Relaxed point defects in Bi2Ti4O11 (C2/c)

Each is one defect in a periodic cell, named by the atoms that it adds and removes. Nearby atoms may have rearranged, and its site needn't be the most stable one. Unless it was free, the lattice is the bulk crystal's, which may come from another functional.

Zn in place of one Bi atom (Bi11O66Ti24Zn, charge +1), loosely relaxed in r2SCAN:
102
Lattice="7.335 -5.7071 0.0082 7.335 5.7071 0.0082 -0.8029 0 14.9821" pbc="T T T"
Ti 9.396 -0.904 0.248
Ti 2.114 0.999 0.217
Ti 9.49 2.913 0.303
O 9.227 -2.814 0.472
O 1.944 -0.909 0.468
O 9.485 0.974 0.644
O 6.535 1.099 1.045
O 3.861 1.156 1.127
O 6.4 -2.802 1.212
O 6.439 4.723 1.182
O 3.893 -2.714 1.253
O 11.189 -1.143 1.3
O 8.251 -0.889 1.819
O 8.346 -4.713 1.882
O 8.491 2.92 2.025
Ti 8.017 -2.842 2.145
Ti 7.975 4.811 2.101
Ti 7.978 0.992 2.163
Bi 11.696 0.714 2.646
Bi 4.35 2.738 2.6
Bi 4.903 -1.361 2.69
O 9.706 -2.643 3.294
O 2.823 -0.757 3.277
O 9.706 0.862 3.454
O 7.047 -2.611 3.726
O 6.929 0.933 3.7
O 3.453 0.508 3.779
O 7.235 4.759 3.793
O 4.444 -2.967 4.113
O 11.774 -0.924 4.148
Bi 9.72 -1.161 4.902
Bi 9.763 2.768 4.877
Ti 6.264 4.721 5.328
Ti 6.307 -2.86 5.409
O 5.811 -0.94 5.524
Ti 6.382 0.924 5.466
O 5.818 2.799 5.511
O 5.951 -4.77 5.608
Zn 3.066 0.854 5.633
O 10.378 -2.969 6.205
O 3 -1.034 6.28
O 7.891 0.944 6.349
O 10.43 1.141 6.282
O 7.818 -2.774 6.357
O 7.667 4.609 6.489
O 4.839 0.922 6.834
O 12.16 -0.973 6.94
O 5.016 -2.85 7.01
Ti 12.177 0.945 7.236
Ti 4.821 -0.995 7.303
Ti 4.836 2.887 7.265
Ti 1.684 -0.998 7.719
Ti 9.077 -2.889 7.763
Ti 9.17 0.933 7.815
O 9.019 -0.975 7.999
O 1.597 0.914 7.97
O 8.99 2.822 8.078
O 6.165 -0.872 8.542
O 6.143 2.768 8.548
O 6.116 -4.821 8.583
O 3.506 2.76 8.72
O 3.519 -0.976 8.779
O 10.862 0.885 8.772
O 7.983 -2.873 9.388
O 8.042 0.925 9.445
O 8.004 4.732 9.464
Ti 7.607 -4.779 9.603
Ti 7.643 -0.957 9.628
Ti 7.643 2.836 9.634
Bi 4.14 -2.615 10.214
Bi 11.506 -0.731 10.239
Bi 4.167 1.163 10.213
O 2.095 1.003 10.845
O 9.429 -0.946 10.857
O 9.433 2.855 10.876
O 6.693 -4.832 11.211
O 6.681 -1.052 11.194
O 6.72 2.795 11.228
O 4.023 2.913 11.624
O 3.992 -0.927 11.652
O 11.349 0.956 11.683
Bi 9.326 -2.634 12.343
Bi 1.927 -0.688 12.299
Bi 9.292 1.173 12.367
Ti 5.86 -4.738 12.862
Ti 5.839 -0.925 12.857
Ti 5.889 2.848 12.89
O 5.443 0.956 12.992
O 5.476 -2.844 13.072
O 5.515 4.759 13.085
O 2.64 0.899 13.682
O 7.401 -4.728 13.796
O 9.995 -0.933 13.756
O 7.394 -0.848 13.808
O 9.992 2.808 13.77
O 7.39 2.769 13.902
O 4.512 2.866 14.393
O 4.566 -0.932 14.481
O 11.882 0.944 14.526
Ti 4.405 -2.874 14.734
Ti 11.737 -0.984 14.706
Ti 4.405 0.944 14.725

Zn in place of one Bi atom (Bi11O66Ti24Zn, charge +3, atomic moments summing to 1.7 μB), loosely relaxed in r2SCAN:
102
Lattice="7.335 -5.7071 0.0082 7.335 5.7071 0.0082 -0.8029 0 14.9821" pbc="T T T"
Ti 9.322 -0.903 0.238
Ti 2.139 0.951 0.207
Ti 9.493 2.886 0.307
O 9.183 -2.843 0.478
O 1.917 -0.928 0.542
O 9.462 0.97 0.658
O 6.515 1.084 1.04
O 11.107 -1.103 1.233
O 3.844 1.189 1.166
O 6.261 4.642 1.205
O 6.393 -2.849 1.252
O 3.897 -2.729 1.258
O 8.211 -0.908 1.824
O 8.305 -4.766 1.905
O 8.426 2.901 2.002
Ti 7.824 4.75 2.006
Ti 8.159 -2.915 2.147
Ti 7.944 0.991 2.158
Bi 4.512 2.967 2.476
Bi 5.323 -1.525 2.602
Bi 11.66 0.802 2.565
O 9.782 -2.694 3.242
O 2.84 -0.435 3.413
O 9.683 0.873 3.441
O 7.059 -2.541 3.705
O 6.877 0.906 3.692
O 7.306 4.729 3.772
O 4.448 -2.978 4.045
O 3.157 0.626 3.959
O 11.794 -0.929 4.071
Bi 9.754 -1.185 4.878
Bi 9.768 2.601 4.913
Ti 6.315 4.734 5.311
Ti 6.331 -2.862 5.437
O 5.827 -0.929 5.535
Ti 6.401 0.937 5.48
O 5.851 2.81 5.517
O 5.985 -4.765 5.582
Zn 2.916 0.915 6.104
O 10.413 -2.88 6.222
O 3.023 -0.995 6.275
O 7.949 0.981 6.308
O 10.462 1.057 6.258
O 7.845 -2.791 6.356
O 7.694 4.628 6.481
O 12.218 -0.957 6.919
O 4.867 0.941 6.877
O 5.005 -2.857 6.965
Ti 12.226 0.93 7.24
Ti 4.833 -1.003 7.287
Ti 4.888 2.919 7.27
Ti 1.701 -1.036 7.737
Ti 9.085 -2.831 7.816
Ti 9.187 0.929 7.834
O 1.684 0.928 7.915
O 9.003 -0.954 8.002
O 9.006 2.814 8.055
O 6.17 -0.894 8.543
O 6.167 -4.798 8.562
O 6.161 2.801 8.574
O 3.526 2.799 8.723
O 3.529 -0.998 8.77
O 10.89 0.887 8.752
O 8.009 -2.867 9.409
O 8.047 0.935 9.447
O 8.03 4.743 9.463
Ti 7.63 -4.783 9.627
Ti 7.622 -0.94 9.645
Ti 7.654 2.842 9.664
Bi 4.156 -2.632 10.211
Bi 4.167 1.159 10.192
Bi 11.517 -0.754 10.255
O 2.1 0.996 10.839
O 9.429 -0.939 10.85
O 9.442 2.859 10.858
O 6.706 -4.823 11.206
O 6.673 -1.042 11.203
O 6.74 2.789 11.25
O 4.018 2.903 11.606
O 3.998 -0.938 11.653
O 11.347 0.955 11.677
Bi 9.31 -2.657 12.281
Bi 1.926 -0.737 12.262
Bi 9.289 1.146 12.317
Ti 5.862 -4.745 12.863
Ti 5.797 -0.918 12.851
Ti 5.876 2.828 12.905
O 5.416 0.953 13.008
O 5.474 -2.852 13.075
O 5.472 4.75 13.054
O 9.933 -0.927 13.711
O 2.616 0.843 13.704
O 7.379 -4.774 13.818
O 7.353 -0.845 13.81
O 9.976 2.806 13.761
O 7.365 2.798 13.933
O 4.455 2.857 14.385
O 4.555 -0.95 14.512
O 11.87 0.936 14.521
Ti 11.636 -0.975 14.601
Ti 4.368 -2.879 14.689
Ti 4.361 0.939 14.747

Zn in place of one Bi atom (Bi11O66Ti24Zn, charge +2, atomic moments summing to 0.8 μB), loosely relaxed in r2SCAN:
102
Lattice="7.335 -5.7071 0.0082 7.335 5.7071 0.0082 -0.8029 0 14.9821" pbc="T T T"
Ti 2.143 0.964 0.222
Ti 9.343 -0.909 0.252
Ti 9.496 2.898 0.305
O 9.186 -2.833 0.484
O 1.93 -0.922 0.523
O 9.491 0.973 0.668
O 6.531 1.085 1.041
O 6.392 -2.838 1.245
O 3.859 1.181 1.158
O 6.323 4.675 1.188
O 3.901 -2.709 1.255
O 11.135 -1.136 1.253
O 8.226 -0.9 1.827
O 8.329 -4.758 1.912
O 8.453 2.907 2.015
Ti 7.864 4.766 2.035
Ti 8.104 -2.903 2.157
Ti 7.964 0.994 2.169
Bi 4.451 2.86 2.542
Bi 5.21 -1.468 2.61
Bi 11.642 0.756 2.585
O 9.751 -2.685 3.278
O 3.009 -0.606 3.406
O 9.683 0.885 3.456
O 7.051 -2.557 3.712
O 6.898 0.914 3.694
O 7.259 4.74 3.779
O 3.386 0.571 3.913
O 4.442 -2.972 4.059
O 11.77 -0.911 4.103
Bi 9.725 -1.175 4.879
Bi 9.762 2.703 4.911
Ti 6.286 4.734 5.32
Ti 6.321 -2.855 5.421
O 5.815 -0.93 5.526
Ti 6.382 0.936 5.471
O 5.828 2.81 5.518
O 5.957 -4.762 5.586
Zn 2.949 0.906 5.833
O 10.388 -2.902 6.226
O 7.832 -2.782 6.349
O 3.01 -1.025 6.288
O 7.907 0.969 6.332
O 10.438 1.114 6.266
O 7.68 4.624 6.48
O 4.835 0.94 6.843
O 12.185 -0.957 6.931
O 5.01 -2.846 6.98
Ti 12.193 0.943 7.236
Ti 4.817 -0.988 7.285
Ti 4.855 2.908 7.266
Ti 1.692 -1.01 7.726
Ti 9.078 -2.862 7.792
Ti 9.171 0.934 7.821
O 1.634 0.925 7.933
O 9 -0.961 7.995
O 8.994 2.823 8.071
O 6.158 -0.873 8.542
O 6.134 -4.805 8.573
O 6.147 2.783 8.562
O 3.509 2.782 8.724
O 3.524 -0.978 8.781
O 10.871 0.883 8.757
O 7.992 -2.869 9.403
O 8.042 0.932 9.446
O 8.013 4.74 9.462
Ti 7.615 -4.779 9.611
Ti 7.626 -0.947 9.629
Ti 7.644 2.839 9.644
Bi 4.146 -2.622 10.207
Bi 11.508 -0.744 10.246
Bi 4.168 1.156 10.195
O 2.101 0.997 10.84
O 9.428 -0.943 10.853
O 9.439 2.86 10.866
O 6.707 -4.824 11.211
O 6.681 -1.051 11.201
O 6.735 2.789 11.242
O 4.021 2.905 11.608
O 3.997 -0.939 11.653
O 11.353 0.955 11.675
Bi 9.321 -2.648 12.296
Bi 1.927 -0.72 12.27
Bi 9.295 1.158 12.333
Ti 5.868 -4.745 12.864
Ti 5.816 -0.923 12.854
Ti 5.886 2.834 12.898
O 5.424 0.952 13.004
O 5.484 -2.851 13.076
O 5.493 4.752 13.061
O 9.954 -0.931 13.731
O 2.624 0.849 13.701
O 7.39 -4.759 13.822
O 7.367 -0.838 13.816
O 9.986 2.802 13.769
O 7.376 2.781 13.925
O 4.479 2.857 14.379
O 4.568 -0.948 14.51
O 11.874 0.934 14.521
Ti 11.668 -0.983 14.63
Ti 4.392 -2.881 14.704
Ti 4.38 0.942 14.745

Ni in place of one Bi atom (Bi11NiO66Ti24, charge -1, atomic moments summing to 1.9 μB), loosely relaxed in r2SCAN:
102
Lattice="7.335 -5.7071 0.0082 7.335 5.7071 0.0082 -0.8029 0 14.9821" pbc="T T T"
Ti 2.13 0.983 0.245
Ti 9.476 -0.915 0.261
Ti 9.47 2.893 0.257
O 9.357 -2.84 0.53
O 2.037 -0.938 0.514
O 9.314 0.966 0.502
O 6.504 -2.833 1.119
O 6.529 4.747 1.104
O 3.886 -2.834 1.247
O 3.874 0.985 1.248
O 6.479 0.955 1.158
O 11.23 -0.86 1.254
O 8.352 -4.749 1.881
O 8.42 -0.942 1.946
O 8.412 2.869 1.937
Ti 8.019 -2.865 2.138
Ti 8.019 0.956 2.121
Ti 8.03 4.772 2.162
Bi 4.55 -1.194 2.671
Bi 11.9 0.683 2.738
Bi 4.507 2.543 2.736
O 9.85 0.945 3.348
O 9.792 -2.958 3.379
O 2.498 -0.961 3.378
O 7.101 -2.708 3.743
O 7.071 4.798 3.731
O 7.197 1.064 3.779
O 4.512 0.879 4.132
O 4.409 -2.857 4.161
O 11.711 -0.996 4.171
Bi 9.647 -1.301 4.796
Ni 2.777 0.384 4.794
Bi 9.673 2.624 4.797
Ti 6.243 -2.845 5.381
Ti 6.245 0.956 5.37
Ti 6.234 4.763 5.384
O 5.846 -4.741 5.551
O 5.865 -0.935 5.589
O 5.84 2.863 5.567
O 3.033 -0.884 6.241
O 10.372 -2.77 6.277
O 10.369 1.037 6.263
O 7.765 -2.835 6.37
O 7.752 0.964 6.404
O 7.744 4.739 6.373
O 4.931 -2.831 6.99
O 12.265 -0.926 7.005
O 4.918 0.973 6.996
Ti 4.779 2.888 7.241
Ti 4.785 -0.906 7.252
Ti 12.112 0.991 7.25
Ti 9.056 -2.886 7.725
Ti 1.717 -0.951 7.687
Ti 9.051 0.936 7.737
O 8.92 -0.956 8.022
O 1.576 0.948 8.007
O 8.929 2.857 8.02
O 6.073 -4.737 8.615
O 6.071 -0.943 8.631
O 6.07 2.857 8.622
O 3.468 -0.985 8.744
O 3.468 2.798 8.75
O 10.81 0.905 8.758
O 7.985 -2.854 9.427
O 7.988 0.955 9.433
O 7.975 4.76 9.408
Ti 7.593 -4.75 9.598
Ti 7.605 -0.944 9.599
Ti 7.6 2.873 9.588
Bi 4.158 -2.576 10.167
Bi 11.503 -0.679 10.184
Bi 4.156 1.216 10.174
O 2.103 0.983 10.835
O 9.441 2.903 10.847
O 9.448 -0.913 10.85
O 6.719 -4.852 11.236
O 6.736 2.774 11.243
O 6.743 -1.028 11.251
O 4.028 -0.915 11.641
O 11.348 0.992 11.644
O 4.021 2.886 11.642
Bi 9.296 -2.588 12.313
Bi 1.97 -0.676 12.298
Bi 9.289 1.227 12.301
Ti 5.861 -4.757 12.875
Ti 5.866 -0.952 12.878
Ti 5.864 2.86 12.871
O 5.476 -2.861 13.058
O 5.487 0.945 13.074
O 5.465 4.75 13.053
O 9.988 -1.003 13.743
O 2.66 0.915 13.727
O 9.987 2.804 13.736
O 7.393 -4.766 13.847
O 7.379 -0.97 13.878
O 7.38 2.869 13.866
O 4.525 -0.961 14.475
O 11.881 0.941 14.479
O 4.532 2.841 14.48
Ti 4.411 -2.887 14.748
Ti 4.406 0.925 14.745
Ti 11.758 -0.98 14.772

Ni in place of one Bi atom (Bi11NiO66Ti24, charge +1, atomic moments summing to 3.7 μB), loosely relaxed in r2SCAN:
102
Lattice="7.335 -5.7071 0.0082 7.335 5.7071 0.0082 -0.8029 0 14.9821" pbc="T T T"
Ti 2.11 0.962 0.243
Ti 9.447 -0.939 0.271
Ti 9.424 2.877 0.27
O 2.01 -0.941 0.53
O 9.316 0.942 0.541
O 9.332 -2.863 0.61
O 6.463 4.71 1.118
O 3.84 -2.831 1.244
O 6.39 -2.764 1.184
O 6.462 0.901 1.196
O 11.204 -0.94 1.284
O 3.866 0.953 1.266
O 8.249 -4.76 1.844
O 8.39 2.868 1.947
O 8.453 -0.977 2.026
Ti 7.922 -2.89 2.092
Ti 7.955 4.762 2.141
Ti 8.026 0.935 2.163
Bi 4.586 -1.237 2.591
Bi 11.869 0.613 2.72
Bi 4.55 2.52 2.714
O 2.518 -0.817 3.349
O 9.844 0.954 3.367
O 9.879 -3.338 3.626
O 7.042 4.805 3.726
O 7.173 -2.677 3.778
O 7.222 1.13 3.801
O 4.454 -2.811 4.119
O 11.665 -1.079 4.115
O 4.63 0.782 4.077
Ni 2.839 0.503 4.619
Bi 9.587 -1.455 4.787
Bi 9.74 2.559 4.823
Ti 6.248 -2.82 5.382
Ti 6.303 0.986 5.415
Ti 6.229 4.766 5.387
O 5.839 -4.727 5.537
O 5.916 -0.903 5.614
O 5.804 2.872 5.555
O 3.015 -0.595 6.146
O 10.372 -2.748 6.336
O 10.381 1.02 6.257
O 7.762 -2.799 6.393
O 7.819 1.016 6.387
O 7.73 4.705 6.368
O 4.861 -2.79 6.924
O 12.279 -0.9 7.013
O 4.997 1.009 7.034
Ti 4.804 -0.865 7.249
Ti 12.127 1.01 7.233
Ti 4.782 2.911 7.262
Ti 1.697 -0.898 7.667
Ti 9.05 -2.861 7.767
Ti 9.075 0.961 7.776
O 8.91 -0.93 8.046
O 1.547 0.979 8.024
O 8.94 2.886 8.01
O 6.067 -4.655 8.611
O 6.059 -0.959 8.641
O 3.452 -0.984 8.667
O 6.059 2.904 8.653
O 10.816 0.932 8.758
O 3.466 2.818 8.774
O 7.979 0.979 9.434
O 7.971 4.79 9.375
O 7.996 -2.831 9.477
Ti 7.581 -4.726 9.603
Ti 7.601 -0.923 9.606
Ti 7.606 2.904 9.581
Bi 4.141 -2.589 10.122
Bi 11.51 -0.671 10.181
Bi 4.173 1.233 10.171
O 2.109 0.99 10.844
O 9.43 2.918 10.833
O 9.455 -0.889 10.857
O 6.712 -4.875 11.246
O 6.767 -1.002 11.279
O 6.752 2.787 11.255
O 4.035 -0.922 11.62
O 11.344 1.006 11.644
O 4.025 2.885 11.646
Bi 9.267 1.218 12.248
Bi 9.287 -2.603 12.276
Bi 1.982 -0.678 12.293
Ti 5.851 -4.77 12.867
Ti 5.848 -0.963 12.868
Ti 5.857 2.847 12.855
O 5.455 -2.875 13.069
O 5.483 0.934 13.082
O 5.444 4.741 13.067
O 2.649 0.927 13.74
O 9.959 2.778 13.739
O 9.956 -1.029 13.767
O 7.378 -4.755 13.855
O 7.329 -1.006 13.939
O 7.353 2.852 13.89
O 4.475 -0.973 14.464
O 11.864 0.93 14.519
O 4.522 2.819 14.496
Ti 4.334 -2.911 14.682
Ti 11.713 -1.014 14.736
Ti 4.406 0.906 14.74

Ni in place of one Bi atom (Bi11NiO66Ti24, charge -3), loosely relaxed in r2SCAN:
102
Lattice="7.335 -5.7071 0.0082 7.335 5.7071 0.0082 -0.8029 0 14.9821" pbc="T T T"
Ti 9.489 -0.923 0.243
Ti 2.126 0.979 0.245
Ti 9.482 2.889 0.249
O 9.39 -2.846 0.52
O 2.06 -0.948 0.5
O 9.313 0.956 0.459
O 6.555 -2.886 1.079
O 6.555 4.79 1.077
O 3.89 -2.913 1.229
O 11.232 -0.812 1.24
O 6.459 0.924 1.156
O 3.872 0.972 1.288
O 8.331 2.844 1.834
O 8.403 -4.756 1.924
O 8.388 -0.938 1.892
Ti 8.023 0.955 2.103
Ti 8.05 -2.861 2.162
Ti 8.072 4.771 2.195
Bi 11.865 0.807 2.71
Bi 4.472 -1.005 2.793
Bi 4.488 2.569 2.773
O 9.795 -2.776 3.314
O 2.422 -1.172 3.283
O 9.83 0.973 3.333
O 7.09 -2.733 3.728
O 7.058 4.708 3.717
O 7.213 1.03 3.759
O 4.5 0.865 4.132
O 4.399 -2.844 4.183
O 11.725 -0.929 4.167
Bi 9.689 -1.173 4.798
Bi 9.652 2.803 4.803
Ti 6.238 0.951 5.332
Ti 6.232 -2.856 5.371
Ti 6.215 4.757 5.366
O 5.799 2.843 5.521
O 5.87 -4.75 5.561
O 5.854 -0.94 5.556
Ni 3.277 0.844 6.051
O 10.377 -2.846 6.22
O 3.035 -1.084 6.207
O 10.376 1.018 6.275
O 7.744 -2.816 6.369
O 7.756 0.955 6.38
O 7.692 4.679 6.395
O 4.954 -2.863 6.999
O 12.225 -0.935 6.973
O 5.04 0.973 7.063
Ti 4.755 -0.929 7.228
Ti 12.079 0.979 7.24
Ti 4.8 2.879 7.259
Ti 1.733 -0.907 7.633
Ti 9.058 -2.922 7.681
Ti 9.024 0.941 7.718
O 8.938 -0.979 8.009
O 8.95 2.854 8.037
O 1.444 0.942 8.07
O 6.062 -1.028 8.642
O 6.085 2.944 8.624
O 6.002 -4.785 8.686
O 3.473 2.729 8.72
O 3.465 -0.924 8.762
O 10.788 0.912 8.774
O 7.942 0.943 9.39
O 7.984 -2.867 9.451
O 7.995 4.757 9.466
Ti 7.556 -4.757 9.614
Ti 7.598 -0.967 9.568
Ti 7.624 2.894 9.578
Bi 4.142 -2.575 10.13
Bi 11.506 -0.654 10.171
Bi 4.176 1.189 10.196
O 9.45 -0.909 10.839
O 2.128 0.984 10.857
O 9.436 2.886 10.851
O 6.74 -1.014 11.249
O 6.726 2.743 11.237
O 6.744 -4.87 11.296
O 4.019 -0.924 11.632
O 11.363 0.991 11.637
O 4.02 2.879 11.644
Bi 9.295 -2.575 12.287
Bi 1.958 -0.697 12.297
Bi 9.306 1.232 12.322
Ti 5.84 -4.753 12.895
Ti 5.867 -0.969 12.869
Ti 5.866 2.857 12.862
O 5.478 -2.861 13.049
O 5.472 0.936 13.078
O 5.474 4.74 13.061
O 9.99 -1.016 13.726
O 2.651 0.894 13.745
O 9.992 2.839 13.701
O 7.397 2.853 13.831
O 7.362 -4.763 13.902
O 7.381 -0.982 13.863
O 11.844 0.942 14.45
O 4.527 -0.97 14.48
O 4.536 2.832 14.497
Ti 4.416 -2.871 14.792
Ti 11.781 -0.973 14.803
Ti 4.409 0.926 14.754

Ni in place of one Bi atom (Bi11NiO66Ti24, charge -2, atomic moments summing to 1 μB), loosely relaxed in r2SCAN:
102
Lattice="7.335 -5.7071 0.0082 7.335 5.7071 0.0082 -0.8029 0 14.9821" pbc="T T T"
Ti 9.485 -0.9 0.24
Ti 2.142 0.994 0.24
Ti 9.493 2.905 0.252
O 9.397 -2.83 0.495
O 2.067 -0.932 0.54
O 9.3 0.984 0.464
O 6.557 -2.867 1.082
O 6.553 4.762 1.109
O 3.91 -2.863 1.249
O 11.229 -0.796 1.222
O 3.878 0.983 1.247
O 6.47 1.009 1.189
O 8.394 -4.74 1.9
O 8.373 -0.926 1.865
O 8.44 2.877 1.949
Ti 8.042 0.97 2.114
Ti 8.066 -2.856 2.164
Ti 8.056 4.785 2.18
Bi 4.502 2.662 2.642
Bi 4.522 -1.114 2.72
Bi 11.908 0.792 2.743
O 9.808 -2.765 3.281
O 9.876 0.919 3.31
O 2.51 -0.97 3.444
O 7.097 -2.74 3.719
O 7.099 4.725 3.749
O 7.306 0.998 3.812
O 4.645 0.98 3.977
O 4.408 -2.888 4.158
O 11.746 -0.958 4.173
Bi 9.674 -1.174 4.77
Bi 9.647 2.737 4.756
Ni 3.322 0.171 5.094
Ti 6.237 0.944 5.317
Ti 6.247 -2.862 5.372
Ti 6.222 4.748 5.38
O 5.875 -0.961 5.548
O 5.844 -4.764 5.562
O 5.838 2.843 5.584
O 10.349 -2.647 6.289
O 2.97 -1.266 6.317
O 10.343 1.043 6.28
O 7.754 -2.84 6.365
O 7.689 4.693 6.43
O 7.67 0.961 6.477
O 4.68 0.922 6.792
O 4.99 -2.858 7.022
O 12.258 -0.943 7.029
Ti 4.756 -0.968 7.24
Ti 12.082 0.963 7.25
Ti 4.73 2.867 7.209
Ti 9.043 -2.879 7.701
Ti 1.672 -0.954 7.705
Ti 9.025 0.945 7.732
O 8.907 -0.96 8.042
O 1.548 0.935 8.013
O 8.908 2.832 8.088
O 6.034 -4.769 8.642
O 6.067 -0.866 8.571
O 6.033 2.732 8.589
O 3.446 2.751 8.743
O 3.468 -0.935 8.776
O 10.794 0.9 8.771
O 7.933 -2.855 9.401
O 7.913 4.738 9.424
O 7.986 0.94 9.478
Ti 7.569 -4.751 9.588
Ti 7.584 -0.943 9.581
Ti 7.557 2.846 9.577
Bi 4.123 -2.565 10.189
Bi 11.472 -0.674 10.186
Bi 4.144 1.195 10.17
O 2.084 0.978 10.833
O 9.422 -0.93 10.857
O 9.42 2.914 10.871
O 6.718 -4.837 11.248
O 6.677 -1.038 11.216
O 6.709 2.772 11.247
O 11.339 0.995 11.638
O 4.004 -0.919 11.67
O 4.014 2.876 11.652
Bi 9.308 -2.581 12.329
Bi 1.94 -0.677 12.295
Bi 9.286 1.234 12.318
Ti 5.859 -4.745 12.876
Ti 5.863 -0.95 12.872
Ti 5.856 2.871 12.877
O 5.465 4.76 13.048
O 5.48 -2.854 13.056
O 5.497 0.951 13.094
O 10.005 -0.981 13.721
O 2.669 0.9 13.729
O 9.99 2.82 13.734
O 7.41 -0.967 13.819
O 7.393 -4.777 13.857
O 7.379 2.899 13.87
O 4.559 -0.952 14.508
O 11.883 0.949 14.467
O 4.522 2.854 14.488
Ti 4.439 -2.874 14.783
Ti 11.768 -0.955 14.78
Ti 4.417 0.933 14.757

Ni in place of one Bi atom (Bi11NiO66Ti24, atomic moments summing to 1 μB), loosely relaxed in r2SCAN:
102
Lattice="7.335 -5.7071 0.0082 7.335 5.7071 0.0082 -0.8029 0 14.9821" pbc="T T T"
Ti 2.147 0.994 0.25
Ti 9.429 -0.899 0.252
Ti 9.497 2.922 0.26
O 9.347 -2.832 0.497
O 2.002 -0.918 0.543
O 9.312 1.003 0.491
O 6.502 -2.857 1.129
O 6.454 4.722 1.121
O 11.185 -0.879 1.207
O 3.876 0.991 1.228
O 6.481 1.072 1.187
O 3.908 -2.776 1.256
O 8.324 -0.91 1.848
O 8.36 -4.742 1.903
O 8.507 2.918 2.025
Ti 8.052 0.995 2.107
Ti 7.934 4.79 2.078
Ti 8.053 -2.861 2.16
Bi 4.464 2.668 2.607
Bi 4.785 -1.265 2.655
Bi 11.916 0.709 2.702
O 9.786 -2.752 3.267
O 9.889 0.881 3.295
O 7.103 -2.643 3.733
O 2.891 -0.872 3.679
O 7.341 1.013 3.824
O 7.155 4.749 3.755
O 4.684 1.017 3.995
O 4.471 -3.008 4.089
O 11.773 -0.974 4.171
Bi 9.703 2.72 4.724
Bi 9.666 -1.167 4.76
Ni 3.693 0.008 5.124
Ti 6.309 0.986 5.326
Ti 6.226 -2.876 5.364
O 5.605 -0.931 5.414
Ti 6.257 4.75 5.359
O 5.894 -4.754 5.589
O 5.893 2.834 5.624
O 10.335 -2.671 6.269
O 2.993 -1.204 6.304
O 10.351 1.074 6.278
O 7.712 -2.68 6.371
O 7.705 4.7 6.431
O 7.667 0.811 6.505
O 4.587 0.876 6.669
O 5.008 -2.845 7.029
O 12.251 -0.949 7.019
Ti 4.706 2.903 7.206
Ti 12.096 0.969 7.272
Ti 4.784 -0.998 7.376
Ti 9.034 -2.871 7.685
Ti 1.648 -0.959 7.723
Ti 9.061 0.937 7.746
O 1.536 0.938 7.978
O 8.88 2.827 8.044
O 8.97 -0.962 8.091
O 6.044 -4.777 8.63
O 6.124 -0.797 8.563
O 6.021 2.662 8.565
O 3.448 2.741 8.731
O 3.472 -0.985 8.776
O 10.811 0.911 8.774
O 7.929 -2.855 9.394
O 7.911 4.733 9.406
O 8.023 0.946 9.495
Ti 7.573 -4.747 9.592
Ti 7.655 -0.945 9.634
Ti 7.54 2.828 9.562
Bi 11.458 -0.681 10.217
Bi 4.151 1.218 10.195
Bi 4.135 -2.621 10.273
O 2.071 0.98 10.829
O 9.401 -0.939 10.875
O 9.408 2.917 10.882
O 6.697 -4.832 11.235
O 6.67 -1.047 11.21
O 6.686 2.78 11.229
O 11.304 1.001 11.65
O 3.99 2.888 11.648
O 3.991 -0.92 11.688
Bi 9.277 -2.619 12.34
Bi 1.92 -0.678 12.295
Bi 9.238 1.235 12.325
Ti 5.87 -4.753 12.88
Ti 5.844 -0.934 12.867
Ti 5.86 2.869 12.874
O 5.441 4.762 13.028
O 5.463 -2.855 13.055
O 5.485 0.958 13.078
O 9.97 -0.97 13.705
O 2.659 0.909 13.725
O 7.396 -4.776 13.843
O 7.392 -0.951 13.814
O 9.986 2.803 13.759
O 7.377 2.902 13.876
O 4.566 -0.943 14.517
O 11.88 0.941 14.488
O 4.501 2.858 14.458
Ti 11.672 -0.97 14.694
Ti 4.436 -2.885 14.753
Ti 4.411 0.933 14.758
